Relaxed structures: F-43m AlAs(100) on P43212 ZnP2(001)

8 cells of AlAs(100) on 5 of ZnP2(001), with [001] along [120]; the film is strained by −0.6% and −0.6% in the plane and +0.6% along its normal. The learned potential PET-MAD placed the film on the substrate, for up to three pairs of terminations. DFT then relaxed up to 6 Å on each side of the interface, with the rest of the substrate held and the rest of the film rigid, and the same atoms of each slab alone.

The interface (56 Al, 56 As, 80 P and 40 Zn atoms), relaxed in r2SCAN+rVV10:
232
Lattice="5.0366 10.0732 0 -10.0732 5.0366 0 0 0 50.4" pbc="T T F"
P -1.407 1.012 7.124
P -6.443 6.048 7.124
P -1.407 6.048 7.124
P -6.443 11.085 7.124
P -1.407 11.085 7.124
Zn -8.041 4.403 7.532
Zn -3.005 4.403 7.532
Zn 2.032 4.403 7.532
Zn -3.005 9.44 7.532
Zn 2.032 9.44 7.532
P -2.405 2.392 8.474
P -10.039 5.072 8.519
P -5.003 5.072 8.519
P 0.034 5.072 8.519
P -7.441 7.429 8.474
P -2.405 7.429 8.474
P 2.632 7.429 8.474
P -5.003 10.109 8.519
P 0.034 10.109 8.519
P -2.405 12.465 8.474
P -9.102 6.626 9.717
P -4.066 6.626 9.717
P 0.971 6.626 9.717
P -4.066 11.663 9.717
P 0.971 11.663 9.717
Zn -5.735 3.268 9.864
Zn -0.698 3.268 9.864
Zn -5.735 8.305 9.864
Zn -0.698 8.305 9.864
Zn -5.735 13.341 9.864
Zn -8.33 5.718 11.716
Zn -3.293 5.718 11.716
Zn 1.743 5.718 11.716
Zn -3.293 10.755 11.716
Zn 1.743 10.755 11.716
P -6.642 4.037 11.87
P -1.606 4.037 11.87
P -6.642 9.074 11.87
P -1.606 9.074 11.87
P 3.431 9.074 11.87
P -2.477 2.422 13.099
P -5.078 4.94 13.064
P -0.042 4.94 13.064
P -7.513 7.459 13.099
P -2.477 7.459 13.099
P 2.56 7.459 13.099
P -5.078 9.977 13.064
P -0.042 9.977 13.064
P -2.477 12.495 13.099
P -5.078 15.014 13.064
P -0.913 1.519 14.293
P -5.949 6.556 14.293
P -0.913 6.556 14.293
P -5.949 11.592 14.293
P -0.913 11.592 14.293
Zn -4.262 3.2 14.447
Zn 0.775 3.2 14.447
Zn -4.262 8.236 14.447
Zn 0.775 8.236 14.447
Zn -4.262 13.273 14.447
Zn -6.873 5.811 16.308
Zn -1.837 5.811 16.308
Zn -6.873 10.848 16.308
Zn -1.837 10.848 16.308
Zn 3.2 10.848 16.308
P -3.518 4.124 16.462
P 1.519 4.124 16.462
P -3.518 9.16 16.462
P 1.519 9.161 16.462
P -3.518 14.197 16.462
P -2.615 2.56 17.656
P -5.133 4.995 17.691
P -0.096 4.995 17.691
P -7.651 7.597 17.656
P -2.615 7.597 17.656
P 2.422 7.597 17.656
P -5.133 10.032 17.691
P -0.096 10.032 17.691
P 4.94 10.032 17.691
P -2.615 12.633 17.656
P -6.007 3.417 18.899
P -1.016 3.443 18.897
P -6.031 8.463 18.881
P -1.017 8.481 18.91
P 4.046 8.452 18.875
Zn 0.678 1.754 19.003
Zn 0.665 6.803 19.025
Zn -4.336 11.83 19.029
Zn 0.687 11.794 19.028
Zn -4.359 6.759 19.085
Zn -6.838 9.422 20.824
Zn -1.854 4.395 20.872
P -8.351 5.993 20.904
Zn 3.284 9.303 20.897
Zn -6.65 4.29 20.988
P 1.55 6.009 21.019
Zn -1.791 9.385 20.95
P 1.548 10.934 21.022
P -3.41 11.152 21.059
P -3.578 6.059 21.233
P -9.944 5.126 22.075
P -5.105 10.329 22.131
P -2.557 2.517 22.154
P -0.011 5.032 22.176
P -7.667 7.677 22.16
P 2.502 7.559 22.292
P -0.003 10.137 22.327
P -2.697 7.726 22.413
P -2.455 12.639 22.384
P -5.004 5.075 22.57
Zn -0.786 6.813 23.44
P 0.958 8.492 23.417
P -4.343 8.758 23.433
Zn -0.669 1.786 23.453
P -4.026 3.257 23.511
P 0.962 3.543 23.498
P -3.972 13.806 23.457
Zn -6.031 7.029 23.704
Zn -5.704 12.095 23.691
Zn -0.775 11.784 23.998
Al -7.564 4.882 25.147
Al -2.359 2.947 25.262
Al -4.231 9.788 25.568
Al 0.747 7.977 25.689
As -1.334 0.773 25.803
As -7.508 7.162 25.928
As 1.199 5.697 26.014
As -5.182 11.915 26.085
As -1.274 13.197 26.089
As -2.569 5.05 26.187
As -0.315 9.994 26.209
As -3.578 7.815 26.515
Al 0.511 1.51 27.348
Al -4.415 4.027 27.51
Al 1.792 10.35 27.463
Al -3.243 12.723 27.507
Al -0.638 5.31 27.625
Al 2.982 6.363 27.562
Al -5.709 7.603 27.641
Al -1.938 9.021 27.798
As -8.921 4.633 28.839
As -0.037 3.321 28.931
As 2.492 8.404 28.886
As -3.809 2.117 28.961
As -6.395 9.556 28.995
As -5.121 5.758 29.081
As -1.224 7.128 29.139
As -2.637 10.954 29.079
Al -1.921 2.709 30.395
Al 1.804 3.939 30.418
Al -7.058 5.186 30.402
Al -3.196 6.477 30.427
Al 0.67 7.773 30.442
Al 4.361 9.012 30.368
Al -4.522 10.242 30.431
Al -0.666 11.535 30.409
As -1.317 0.813 31.837
As -6.353 3.331 31.837
As -2.576 4.59 31.837
As 1.202 5.849 31.837
As -7.612 7.109 31.837
As -3.835 8.368 31.837
As -0.057 9.627 31.837
As -5.094 12.145 31.837
Al 0.572 1.442 33.263
Al -4.464 3.961 33.263
Al -0.687 5.22 33.263
Al 3.09 6.479 33.263
Al -5.724 7.738 33.263
Al -1.946 8.997 33.263
Al 1.831 10.256 33.263
Al -3.205 12.775 33.263
As -3.835 2.072 34.689
As -0.057 3.331 34.689
As -8.871 4.59 34.689
As -5.094 5.849 34.689
As -1.317 7.108 34.689
As 2.461 8.368 34.689
As -6.353 9.627 34.689
As -2.576 10.886 34.689
Al -1.946 2.701 36.114
Al 1.831 3.961 36.114
Al -6.983 5.22 36.114
Al -3.205 6.479 36.114
Al 0.572 7.738 36.114
Al 4.35 8.997 36.114
Al -4.465 10.256 36.114
Al -0.687 11.515 36.114
As -1.317 0.813 37.54
As -6.353 3.331 37.54
As -2.576 4.59 37.54
As 1.202 5.849 37.54
As -7.612 7.109 37.54
As -3.835 8.368 37.54
As -0.057 9.627 37.54
As -5.094 12.145 37.54
Al 0.572 1.442 38.966
Al -4.464 3.961 38.966
Al -0.687 5.22 38.966
Al 3.09 6.479 38.966
Al -5.724 7.738 38.966
Al -1.946 8.997 38.966
Al 1.831 10.256 38.966
Al -3.205 12.775 38.966
As -3.829 2.057 40.388
As -0.061 3.346 40.386
As -8.866 4.575 40.388
As -5.097 5.864 40.386
As -1.311 7.093 40.388
As 2.458 8.383 40.386
As -6.348 9.612 40.388
As -2.579 10.901 40.386
Al -1.945 2.706 41.844
Al 1.828 3.966 41.844
Al -6.982 5.224 41.844
Al -3.208 6.485 41.844
Al 0.573 7.743 41.844
Al 4.347 9.003 41.844
Al -4.463 10.261 41.844
Al -0.69 11.521 41.844
Al -0.685 5.232 43.171
Al -5.721 7.75 43.171
Al 1.834 10.268 43.171
Al -3.203 12.787 43.171
As -1.032 0.911 43.327
As -6.069 3.43 43.327
As -2.852 4.504 43.323
As 1.486 5.948 43.327
As -7.889 7.022 43.323
As -3.55 8.466 43.327
As -0.334 9.54 43.323
As -5.37 12.059 43.323

The strained slab of F-43m AlAs(100) alone (56 Al and 56 As atoms), relaxed in r2SCAN+rVV10:
112
Lattice="5.0366 10.0732 0 -10.0732 5.0366 0 0 0 30.72" pbc="T T F"
As -2.674 4.881 6.707
As 1.289 5.583 6.707
As -7.711 7.399 6.707
As -3.748 8.101 6.707
As -0.156 9.917 6.707
As 3.807 10.619 6.707
As -5.193 12.435 6.706
As -1.23 13.137 6.707
Al -1.954 2.712 6.776
Al -6.991 5.23 6.776
Al 0.564 7.749 6.779
Al -4.473 10.267 6.776
Al 0.566 1.455 8.21
Al -4.471 3.973 8.209
Al -0.692 5.232 8.21
Al 3.085 6.491 8.21
Al -5.729 7.75 8.21
Al -1.952 9.01 8.209
Al 1.826 10.269 8.21
Al -3.212 12.786 8.21
As -3.829 2.088 9.662
As -0.072 3.341 9.662
As -8.865 4.606 9.662
As -5.108 5.859 9.662
As -1.31 7.125 9.662
As 2.446 8.377 9.662
As -6.347 9.643 9.662
As -2.59 10.895 9.662
Al -1.95 2.715 11.091
Al 1.827 3.973 11.079
Al -6.987 5.233 11.092
Al -3.209 6.492 11.079
Al 0.568 7.751 11.092
Al 4.346 9.01 11.079
Al -4.468 10.269 11.092
Al -0.691 11.528 11.079
As -1.319 0.826 12.508
As -6.356 3.344 12.508
As -2.579 4.604 12.508
As 1.199 5.863 12.508
As -7.615 7.122 12.508
As -3.838 8.381 12.508
As -0.06 9.64 12.508
As -5.097 12.158 12.508
Al 0.569 1.456 13.934
Al -4.467 3.974 13.934
Al -0.69 5.233 13.934
Al 3.088 6.492 13.934
Al -5.726 7.751 13.934
Al -1.949 9.01 13.934
Al 1.829 10.27 13.934
Al -3.208 12.788 13.934
As -3.838 2.085 15.36
As -0.06 3.344 15.36
As -8.874 4.604 15.36
As -5.097 5.863 15.36
As -1.319 7.122 15.36
As 2.458 8.381 15.36
As -6.356 9.64 15.36
As -2.579 10.899 15.36
Al -1.949 2.715 16.785
Al 1.829 3.974 16.785
Al -6.986 5.233 16.785
Al -3.208 6.492 16.785
Al 0.569 7.751 16.785
Al 4.347 9.011 16.785
Al -4.467 10.27 16.785
Al -0.69 11.529 16.785
As -1.319 0.826 18.211
As -6.356 3.344 18.211
As -2.579 4.604 18.211
As 1.199 5.863 18.211
As -7.615 7.122 18.211
As -3.838 8.381 18.211
As -0.06 9.64 18.211
As -5.097 12.158 18.211
Al 0.569 1.456 19.637
Al -4.467 3.974 19.637
Al -0.69 5.233 19.637
Al 3.088 6.492 19.637
Al -5.726 7.751 19.637
Al -1.949 9.01 19.637
Al 1.829 10.27 19.637
Al -3.208 12.788 19.637
As -3.832 2.07 21.058
As -0.064 3.359 21.057
As -8.869 4.588 21.058
As -5.1 5.878 21.057
As -1.314 7.107 21.058
As 2.455 8.396 21.057
As -6.35 9.625 21.058
As -2.582 10.914 21.057
Al -1.948 2.719 22.515
Al 1.826 3.98 22.515
Al -6.984 5.238 22.515
Al -3.211 6.498 22.515
Al 0.57 7.756 22.515
Al 4.344 9.016 22.515
Al -4.466 10.274 22.515
Al -0.693 11.535 22.515
Al -0.687 5.245 23.842
Al -5.724 7.763 23.842
Al 1.831 10.282 23.842
Al -3.206 12.8 23.842
As -1.035 0.925 23.998
As -6.071 3.443 23.998
As -2.855 4.517 23.994
As 1.483 5.961 23.998
As -7.892 7.035 23.994
As -3.553 8.48 23.998
As -0.337 9.554 23.994
As -5.373 12.072 23.994

The interface (56 Al, 56 As, 80 P and 40 Zn atoms), relaxed in r2SCAN+rVV10:
232
Lattice="5.0366 10.0732 0 -10.0732 5.0366 0 0 0 51.2" pbc="T T F"
P -1.407 1.012 6.665
P -6.443 6.048 6.665
P -1.407 6.048 6.665
P -6.443 11.085 6.665
P -1.407 11.085 6.665
Zn -8.041 4.403 7.072
Zn -3.005 4.403 7.072
Zn 2.032 4.403 7.072
Zn -3.005 9.44 7.072
Zn 2.032 9.44 7.072
P -2.405 2.392 8.014
P -7.441 7.429 8.014
P -2.405 7.429 8.014
P 2.632 7.429 8.014
P -2.405 12.465 8.014
P -10.039 5.072 8.06
P -5.003 5.072 8.06
P 0.034 5.072 8.06
P -5.003 10.109 8.06
P 0.034 10.109 8.06
P -9.102 6.626 9.258
P -4.066 6.626 9.258
P 0.971 6.626 9.258
P -4.066 11.663 9.258
P 0.971 11.663 9.258
Zn -5.735 3.268 9.404
Zn -0.698 3.268 9.404
Zn -5.735 8.305 9.404
Zn -0.698 8.305 9.404
Zn -5.735 13.341 9.404
Zn -8.33 5.718 11.257
Zn -3.293 5.718 11.257
Zn 1.743 5.718 11.257
Zn -3.293 10.755 11.257
Zn 1.743 10.755 11.257
P -6.642 4.037 11.411
P -1.606 4.037 11.411
P -6.642 9.074 11.411
P -1.606 9.074 11.411
P 3.431 9.074 11.411
P -2.477 2.422 12.64
P -5.078 4.94 12.605
P -0.042 4.94 12.605
P -7.513 7.459 12.64
P -2.477 7.459 12.64
P 2.56 7.459 12.64
P -5.078 9.977 12.605
P -0.042 9.977 12.605
P -2.477 12.495 12.64
P -5.078 15.014 12.605
P -0.913 1.519 13.834
P -5.949 6.556 13.834
P -0.913 6.556 13.834
P -5.949 11.592 13.834
P -0.913 11.592 13.834
Zn -4.262 3.2 13.988
Zn 0.775 3.2 13.988
Zn -4.262 8.236 13.988
Zn 0.775 8.236 13.988
Zn -4.262 13.273 13.988
Zn -6.873 5.811 15.849
Zn -1.837 5.811 15.849
Zn -6.873 10.848 15.849
Zn -1.837 10.848 15.849
Zn 3.2 10.848 15.849
P -3.518 4.124 16.003
P 1.519 4.124 16.003
P -3.518 9.16 16.003
P 1.519 9.161 16.003
P -3.518 14.197 16.003
P -2.615 2.56 17.197
P -5.133 4.995 17.231
P -0.096 4.995 17.231
P -7.651 7.597 17.197
P -2.615 7.597 17.197
P 2.422 7.597 17.197
P -5.133 10.032 17.231
P -0.096 10.032 17.231
P 4.94 10.032 17.231
P -2.615 12.633 17.197
P -6.019 3.405 18.412
P -0.992 3.425 18.407
P -6.037 8.478 18.428
P 4.05 8.462 18.434
Zn 0.676 1.741 18.535
Zn -4.38 6.803 18.544
P -1.019 8.489 18.48
Zn 0.674 6.803 18.569
Zn 0.681 11.794 18.576
Zn -4.322 11.786 18.657
Zn -1.813 4.452 20.299
Zn 3.292 9.378 20.446
Zn -6.761 4.219 20.453
P -8.438 5.948 20.456
Zn -6.731 9.412 20.453
P 1.633 6.034 20.558
P -3.485 6.092 20.551
Zn -1.74 9.378 20.606
P 1.549 11.073 20.614
P -3.475 11.064 20.796
P -2.609 2.741 21.648
P -7.635 7.605 21.634
P -9.982 5.132 21.743
P -4.975 5.067 21.716
P 0.013 5.109 21.672
P 2.62 7.565 21.798
P -2.743 7.645 21.935
P 0.105 10.142 21.97
P -5.073 10.153 21.999
P -2.467 12.638 21.987
P 0.815 3.414 22.814
Zn -0.884 1.834 22.953
Zn -6.007 6.661 23.023
Zn -0.992 6.721 23.016
P -4.034 3.609 23.09
P 1.58 8.886 23.105
P -3.976 13.806 23.126
P -4.329 8.418 23.228
Zn -0.623 11.807 23.549
Zn -5.892 11.89 23.474
As -7.366 4.954 24.405
As -7.894 9.115 24.522
As -2.525 1.465 24.6
As 0.214 7.829 24.671
Al -2.882 3.683 25.505
Al -4.433 8.984 25.718
Al -8.009 6.949 25.773
Al -0.492 9.946 25.766
Al -5.421 11.408 25.799
Al -1.625 13 25.755
Al 0.948 5.723 25.863
Al 3.306 10.707 26.556
As -1.153 4.96 26.925
As -2.332 8.868 27.043
As -4.769 3.672 27.111
As -5.973 7.465 27.063
As -3.604 12.52 27.126
As 0.374 1.243 27.409
As 2.756 6.229 27.37
As 1.292 9.92 27.511
Al -1.739 6.882 28.434
Al -5.386 5.603 28.535
Al -0.446 3.213 28.608
Al -6.701 9.285 28.613
Al -2.97 10.658 28.593
Al 0.806 11.956 28.728
Al -4.093 14.354 28.675
Al 2.059 8.028 28.808
As -7.251 4.98 30.043
As -3.539 6.242 29.999
As -4.834 9.995 30.044
As -2.288 2.487 30.058
As 1.464 3.716 30.053
As 0.087 7.426 30.054
As 4.02 8.762 30.062
As -1.1 11.27 30.072
Al -2.94 4.341 31.474
Al 0.838 5.601 31.474
Al -7.976 6.86 31.474
Al -4.199 8.119 31.474
Al -0.421 9.378 31.474
Al 3.356 10.637 31.474
Al -5.458 11.896 31.474
Al -1.681 13.155 31.474
As 0.208 1.194 32.899
As -4.829 3.712 32.899
As -1.051 4.971 32.899
As 2.727 6.23 32.899
As -6.088 7.489 32.899
As -2.31 8.748 32.899
As 1.467 10.008 32.899
As -3.569 12.526 32.899
Al -0.421 3.082 34.325
Al -5.458 5.601 34.325
Al -1.681 6.86 34.325
Al 2.097 8.119 34.325
Al -6.717 9.378 34.325
Al -2.94 10.637 34.325
Al 0.838 11.896 34.325
Al -4.199 14.415 34.325
As -2.31 2.453 35.751
As 1.467 3.712 35.751
As -7.347 4.971 35.751
As -3.569 6.23 35.751
As 0.208 7.489 35.751
As 3.986 8.748 35.751
As -4.829 10.008 35.751
As -1.051 11.267 35.751
Al -2.94 4.341 37.176
Al 0.838 5.601 37.176
Al -7.976 6.86 37.176
Al -4.199 8.119 37.176
Al -0.421 9.378 37.176
Al 3.356 10.637 37.176
Al -5.458 11.896 37.176
Al -1.681 13.155 37.176
As 0.208 1.194 38.602
As -4.829 3.712 38.602
As -1.051 4.971 38.602
As 2.727 6.23 38.602
As -6.088 7.489 38.602
As -2.31 8.748 38.602
As 1.467 10.008 38.602
As -3.569 12.526 38.602
Al -0.41 3.062 40.022
Al -5.447 5.58 40.022
Al -1.684 6.883 40.02
Al 2.108 8.099 40.022
Al -6.72 9.401 40.02
Al -2.928 10.617 40.022
Al 0.834 11.919 40.02
Al -4.202 14.438 40.02
As -2.309 2.455 41.456
As 1.473 3.709 41.458
As -7.345 4.973 41.456
As -3.563 6.228 41.458
As 0.21 7.491 41.456
As 3.992 8.746 41.458
As -4.827 10.01 41.456
As -1.045 11.264 41.458
Al -2.444 4.505 42.789
Al 0.356 5.439 42.782
Al -7.48 7.023 42.789
Al -4.68 7.957 42.782
Al 0.075 9.541 42.789
Al 2.875 10.475 42.782
Al -4.962 12.059 42.789
Al -2.162 12.994 42.782
As -1.041 4.973 44.583
As -6.078 7.492 44.583
As 1.477 10.01 44.583
As -3.56 12.528 44.583

The strained slab of F-43m AlAs(100) alone (56 Al and 56 As atoms), relaxed in r2SCAN+rVV10:
112
Lattice="5.0366 10.0732 0 -10.0732 5.0366 0 0 0 34.56" pbc="T T F"
As -7.504 5.027 6.967
As 0.1 7.405 6.966
As -1.653 2.701 7.243
As 0.696 3.485 7.198
Al 0.562 5.622 8.471
Al -8.204 6.731 8.472
Al -6.961 3.777 8.785
Al -0.217 8.731 8.784
Al -1.687 1.074 9.034
Al -2.656 3.983 9.034
Al -4.468 8.81 9.316
Al -5.275 11.234 9.316
As -4.846 3.727 10.097
As 2.541 6.217 10.079
As -6.261 7.438 10.077
As 1.446 10.037 10.097
As -2.234 8.779 10.216
As -3.506 12.598 10.217
As 0.306 1.186 10.332
As -0.993 5.088 10.331
Al -5.46 5.645 11.557
Al 2.105 8.133 11.556
Al -6.764 9.389 11.55
Al 0.814 11.917 11.583
Al -0.402 3.117 11.665
Al -1.723 6.906 11.716
Al -2.877 10.686 11.653
Al -4.222 14.403 11.717
As -2.332 2.472 13.038
As 0.226 7.535 13.05
As -4.841 10.03 13.012
As 1.488 3.745 13.072
As -7.32 4.992 13.05
As -3.624 6.25 13.066
As 3.938 8.747 13.066
As -1.018 11.304 13.072
Al -2.942 4.366 14.475
Al 0.835 5.625 14.475
Al -7.979 6.885 14.475
Al -4.202 8.144 14.475
Al -0.424 9.403 14.475
Al 3.353 10.662 14.475
Al -5.461 11.921 14.475
Al -1.683 13.18 14.475
As 0.206 1.218 15.901
As -4.831 3.737 15.901
As -1.054 4.996 15.901
As 2.724 6.255 15.901
As -6.09 7.514 15.901
As -2.313 8.773 15.901
As 1.465 10.033 15.901
As -3.572 12.551 15.901
Al -0.424 3.107 17.327
Al -5.461 5.625 17.327
Al -1.683 6.885 17.327
Al 2.094 8.144 17.327
Al -6.72 9.403 17.327
Al -2.942 10.662 17.327
Al 0.835 11.921 17.327
Al -4.202 14.439 17.327
As -2.313 2.477 18.752
As 1.465 3.737 18.752
As -7.349 4.996 18.752
As -3.572 6.255 18.752
As 0.205 7.514 18.752
As 3.983 8.773 18.752
As -4.831 10.033 18.752
As -1.054 11.292 18.752
Al -2.942 4.366 20.178
Al 0.835 5.625 20.178
Al -7.979 6.885 20.178
Al -4.202 8.144 20.178
Al -0.424 9.403 20.178
Al 3.353 10.662 20.178
Al -5.461 11.921 20.178
Al -1.683 13.18 20.178
As 0.206 1.218 21.604
As -4.831 3.737 21.604
As -1.054 4.996 21.604
As 2.724 6.255 21.604
As -6.09 7.514 21.604
As -2.313 8.773 21.604
As 1.465 10.033 21.604
As -3.572 12.551 21.604
Al -0.413 3.087 23.023
Al -5.449 5.605 23.023
Al -1.687 6.907 23.022
Al 2.105 8.123 23.023
Al -6.723 9.426 23.022
Al -2.931 10.642 23.023
Al 0.832 11.944 23.022
Al -4.205 14.462 23.022
As -2.311 2.479 24.458
As 1.471 3.734 24.46
As -7.348 4.998 24.458
As -3.566 6.253 24.46
As 0.207 7.516 24.458
As 3.989 8.771 24.46
As -4.83 10.034 24.458
As -1.048 11.289 24.46
Al -2.446 4.529 25.79
Al 0.353 5.464 25.784
Al -7.483 7.048 25.79
Al -4.683 7.982 25.784
Al 0.072 9.566 25.79
Al 2.872 10.5 25.784
Al -4.965 12.084 25.79
Al -2.165 13.018 25.784
As -1.044 4.998 27.584
As -6.081 7.517 27.584
As 1.474 10.035 27.584
As -3.562 12.553 27.584
